Relaxed structures: V5RuGe2

A uniaxial stress strained V5RuGe2 along [100]. Positive strain is tensile. The atoms and the rest of the lattice relaxed, so that the only stress is the imposed one.

V5RuGe2 (P-4m2), relaxed in PBEsol:
{"group": "P-4m2", "cell": {"a": 4.676, "c": 4.738}, "sites": [["Ge", "2g", 0, 0.5, 0.7586], ["Ru", "1d", 0, 0, 0.5], ["V", "1a", 0, 0, 0], ["V", "4k", 0.2511, 0.5, 0.2504]]}

V5RuGe2 (P-4m2), relaxed in r2SCAN+SOC:
{"group": "P-4m2", "cell": {"a": 4.706, "c": 4.758}, "sites": [["Ge", "2g", 0, 0.5, 0.7582], ["Ru", "1d", 0, 0, 0.5], ["V", "1a", 0, 0, 0], ["V", "4k", 0.2513, 0.5, 0.2498]]}

V5RuGe2 (P-4m2), relaxed in HSE06:
{"group": "P-4m2", "cell": {"a": 4.684, "c": 4.734}, "sites": [["Ge", "2g", 0, 0.5, 0.7571], ["Ru", "1d", 0, 0, 0.5], ["V", "1a", 0, 0, 0], ["V", "4k", 0.2524, 0.5, 0.2481]]}

V5RuGe2 (P-4m2), relaxed in HSE03:
{"group": "P-4m2", "cell": {"a": 4.688, "c": 4.737}, "sites": [["Ge", "2g", 0, 0.5, 0.757], ["Ru", "1d", 0, 0, 0.5], ["V", "1a", 0, 0, 0], ["V", "4k", 0.2522, 0.5, 0.2483]]}

V5RuGe2 (P-4m2), -0.8% uniaxial strain along [100], relaxed in r2SCAN:
{"group": "Pmm2", "cell": {"a": 4.668, "b": 4.717, "c": 4.765}, "sites": [["Ge", "1b", 0, 0.5, 0.7581], ["Ge", "1c", 0.5, 0, 0.2419], ["Ru", "1a", 0, 0, 0.5], ["V", "1a", 0, 0, 0.9993], ["V", "2f", 0.2518, 0.5, 0.2498], ["V", "2h", 0.5, 0.2503, 0.7505]]}

V5RuGe2 (P-4m2), -0.8% uniaxial strain along [100], relaxed in PBEsol:
{"group": "Pmm2", "cell": {"a": 4.638, "b": 4.687, "c": 4.745}, "sites": [["Ge", "1b", 0, 0.5, 0.7586], ["Ge", "1c", 0.5, 0, 0.2414], ["Ru", "1a", 0, 0, 0.5001], ["V", "1a", 0, 0, 0.9994], ["V", "2f", 0.2514, 0.5, 0.2505], ["V", "2h", 0.5, 0.2503, 0.7498]]}

V5RuGe2 (P-4m2), -0.8% uniaxial strain along [100], relaxed in r2SCAN+SOC:
{"group": "Pmm2", "cell": {"a": 4.669, "b": 4.717, "c": 4.765}, "sites": [["Ge", "1b", 0, 0.5, 0.7581], ["Ge", "1c", 0.5, 0, 0.2419], ["Ru", "1a", 0, 0, 0.5], ["V", "1a", 0, 0, 0.9993], ["V", "2f", 0.2519, 0.5, 0.2498], ["V", "2h", 0.5, 0.2503, 0.7505]]}

V5RuGe2 (P-4m2), -0.8% uniaxial strain along [100], relaxed in HSE06:
{"group": "Pmm2", "cell": {"a": 4.647, "b": 4.696, "c": 4.74}, "sites": [["Ge", "1b", 0, 0.5, 0.7571], ["Ge", "1c", 0.5, 0, 0.2431], ["Ru", "1a", 0, 0, 0.5002], ["V", "1a", 0, 0, 0.9992], ["V", "2f", 0.2536, 0.5, 0.2481], ["V", "2h", 0.5, 0.2506, 0.7522]]}

V5RuGe2 (P-4m2), -0.8% uniaxial strain along [100], relaxed in HSE03:
{"group": "Pmm2", "cell": {"a": 4.65, "b": 4.699, "c": 4.744}, "sites": [["Ge", "1b", 0, 0.5, 0.7569], ["Ge", "1c", 0.5, 0, 0.2431], ["Ru", "1a", 0, 0, 0.5001], ["V", "1a", 0, 0, 0.9992], ["V", "2f", 0.2531, 0.5, 0.2483], ["V", "2h", 0.5, 0.2507, 0.752]]}

V5RuGe2 (P-4m2), -1.6% uniaxial strain along [100], relaxed in r2SCAN:
{"group": "Pmm2", "cell": {"a": 4.631, "b": 4.728, "c": 4.773}, "sites": [["Ge", "1b", 0, 0.5, 0.7581], ["Ge", "1c", 0.5, 0, 0.242], ["Ru", "1a", 0, 0, 0.5], ["V", "1a", 0, 0, 0.9986], ["V", "2f", 0.2523, 0.5, 0.2499], ["V", "2h", 0.5, 0.2494, 0.7508]]}

V5RuGe2 (P-4m2), -1.6% uniaxial strain along [100], relaxed in PBEsol:
{"group": "Pmm2", "cell": {"a": 4.601, "b": 4.698, "c": 4.753}, "sites": [["Ge", "1b", 0, 0.5, 0.7586], ["Ge", "1c", 0.5, 0, 0.2414], ["Ru", "1a", 0, 0, 0.5002], ["V", "1a", 0, 0, 0.9988], ["V", "2f", 0.2518, 0.5, 0.2506], ["V", "2h", 0.5, 0.2496, 0.75]]}

V5RuGe2 (P-4m2), -1.6% uniaxial strain along [100], relaxed in r2SCAN+SOC:
{"group": "Pmm2", "cell": {"a": 4.631, "b": 4.728, "c": 4.773}, "sites": [["Ge", "1b", 0, 0.5, 0.7581], ["Ge", "1c", 0.5, 0, 0.242], ["Ru", "1a", 0, 0, 0.5], ["V", "1a", 0, 0, 0.9987], ["V", "2f", 0.2524, 0.5, 0.2498], ["V", "2h", 0.5, 0.2494, 0.7508]]}

V5RuGe2 (P-4m2), -1.6% uniaxial strain along [100], relaxed in HSE06:
{"group": "Pmm2", "cell": {"a": 4.609, "b": 4.707, "c": 4.748}, "sites": [["Ge", "1b", 0, 0.5, 0.757], ["Ge", "1c", 0.5, 0, 0.2432], ["Ru", "1a", 0, 0, 0.5003], ["V", "1a", 0, 0, 0.9984], ["V", "2f", 0.2543, 0.5, 0.2482], ["V", "2h", 0.5, 0.2492, 0.7524]]}

V5RuGe2 (P-4m2), -1.6% uniaxial strain along [100], relaxed in HSE03:
{"group": "Pmm2", "cell": {"a": 4.613, "b": 4.71, "c": 4.752}, "sites": [["Ge", "1b", 0, 0.5, 0.7569], ["Ge", "1c", 0.5, 0, 0.2432], ["Ru", "1a", 0, 0, 0.5002], ["V", "1a", 0, 0, 0.9984], ["V", "2f", 0.2538, 0.5, 0.2484], ["V", "2h", 0.5, 0.2494, 0.7523]]}

V5RuGe2 (P-4m2), -2.4% uniaxial strain along [100], relaxed in r2SCAN:
{"group": "Pmm2", "cell": {"a": 4.593, "b": 4.739, "c": 4.781}, "sites": [["Ge", "1b", 0, 0.5, 0.758], ["Ge", "1c", 0.5, 0, 0.2421], ["Ru", "1a", 0, 0, 0.5001], ["V", "1a", 0, 0, 0.9979], ["V", "2f", 0.2528, 0.5, 0.2499], ["V", "2h", 0.5, 0.2487, 0.751]]}

V5RuGe2 (P-4m2), -2.4% uniaxial strain along [100], relaxed in PBEsol:
{"group": "Pmm2", "cell": {"a": 4.564, "b": 4.709, "c": 4.762}, "sites": [["Ge", "1b", 0, 0.5, 0.7585], ["Ge", "1c", 0.5, 0, 0.2414], ["Ru", "1a", 0, 0, 0.5003], ["V", "1a", 0, 0, 0.9981], ["V", "2f", 0.2521, 0.5, 0.2506], ["V", "2h", 0.5, 0.2489, 0.7502]]}

V5RuGe2 (P-4m2), -2.4% uniaxial strain along [100], relaxed in r2SCAN+SOC:
{"group": "Pmm2", "cell": {"a": 4.593, "b": 4.739, "c": 4.781}, "sites": [["Ge", "1b", 0, 0.5, 0.7579], ["Ge", "1c", 0.5, 0, 0.2421], ["Ru", "1a", 0, 0, 0.5001], ["V", "1a", 0, 0, 0.998], ["V", "2f", 0.2529, 0.5, 0.2498], ["V", "2h", 0.5, 0.2486, 0.7511]]}

V5RuGe2 (P-4m2), -2.4% uniaxial strain along [100], relaxed in HSE06:
{"group": "Pmm2", "cell": {"a": 4.572, "b": 4.717, "c": 4.755}, "sites": [["Ge", "1b", 0, 0.5, 0.7569], ["Ge", "1c", 0.5, 0, 0.2432], ["Ru", "1a", 0, 0, 0.5005], ["V", "1a", 0, 0, 0.9976], ["V", "2f", 0.2546, 0.5, 0.2482], ["V", "2h", 0.5, 0.2482, 0.7526]]}

V5RuGe2 (P-4m2), -2.4% uniaxial strain along [100], relaxed in HSE03:
{"group": "Pmm2", "cell": {"a": 4.575, "b": 4.721, "c": 4.76}, "sites": [["Ge", "1b", 0, 0.5, 0.7568], ["Ge", "1c", 0.5, 0, 0.2433], ["Ru", "1a", 0, 0, 0.5004], ["V", "1a", 0, 0, 0.9976], ["V", "2f", 0.2543, 0.5, 0.2484], ["V", "2h", 0.5, 0.2484, 0.7525]]}

V5RuGe2 (P-4m2), -2.4% uniaxial strain along [100], other dimensions held, relaxed in r2SCAN:
{"group": "Pmm2", "cell": {"a": 4.593, "b": 4.706, "c": 4.758}, "sites": [["Ge", "1b", 0, 0.5, 0.7581], ["Ge", "1c", 0.5, 0, 0.2419], ["Ru", "1a", 0, 0, 0.5001], ["V", "1a", 0, 0, 0.9985], ["V", "2f", 0.2522, 0.5, 0.2499], ["V", "2h", 0.5, 0.2492, 0.7508]]}

V5RuGe2 (P-4m2), -2.4% uniaxial strain along [100], other dimensions held, relaxed in PBEsol:
{"group": "Pmm2", "cell": {"a": 4.564, "b": 4.676, "c": 4.738}, "sites": [["Ge", "1b", 0, 0.5, 0.7586], ["Ge", "1c", 0.5, 0, 0.2413], ["Ru", "1a", 0, 0, 0.5002], ["V", "1a", 0, 0, 0.9986], ["V", "2f", 0.2517, 0.5, 0.2507], ["V", "2h", 0.5, 0.2493, 0.75]]}

V5RuGe2 (P-4m2), -2.4% uniaxial strain along [100], other dimensions held, relaxed in r2SCAN+SOC:
{"group": "Pmm2", "cell": {"a": 4.593, "b": 4.706, "c": 4.758}, "sites": [["Ge", "1b", 0, 0.5, 0.7581], ["Ge", "1c", 0.5, 0, 0.242], ["Ru", "1a", 0, 0, 0.5001], ["V", "1a", 0, 0, 0.9985], ["V", "2f", 0.2523, 0.5, 0.2499], ["V", "2h", 0.5, 0.2491, 0.7508]]}

V5RuGe2 (P-4m2), -2.4% uniaxial strain along [100], other dimensions held, relaxed in HSE06:
{"group": "Pmm2", "cell": {"a": 4.572, "b": 4.684, "c": 4.733}, "sites": [["Ge", "1b", 0, 0.5, 0.757], ["Ge", "1c", 0.5, 0, 0.2432], ["Ru", "1a", 0, 0, 0.5004], ["V", "1a", 0, 0, 0.9982], ["V", "2f", 0.254, 0.5, 0.2482], ["V", "2h", 0.5, 0.2487, 0.7524]]}

V5RuGe2 (P-4m2), -2.4% uniaxial strain along [100], other dimensions held, relaxed in HSE03:
{"group": "Pmm2", "cell": {"a": 4.575, "b": 4.688, "c": 4.737}, "sites": [["Ge", "1b", 0, 0.5, 0.7568], ["Ge", "1c", 0.5, 0, 0.2432], ["Ru", "1a", 0, 0, 0.5003], ["V", "1a", 0, 0, 0.9982], ["V", "2f", 0.2536, 0.5, 0.2485], ["V", "2h", 0.5, 0.249, 0.7523]]}
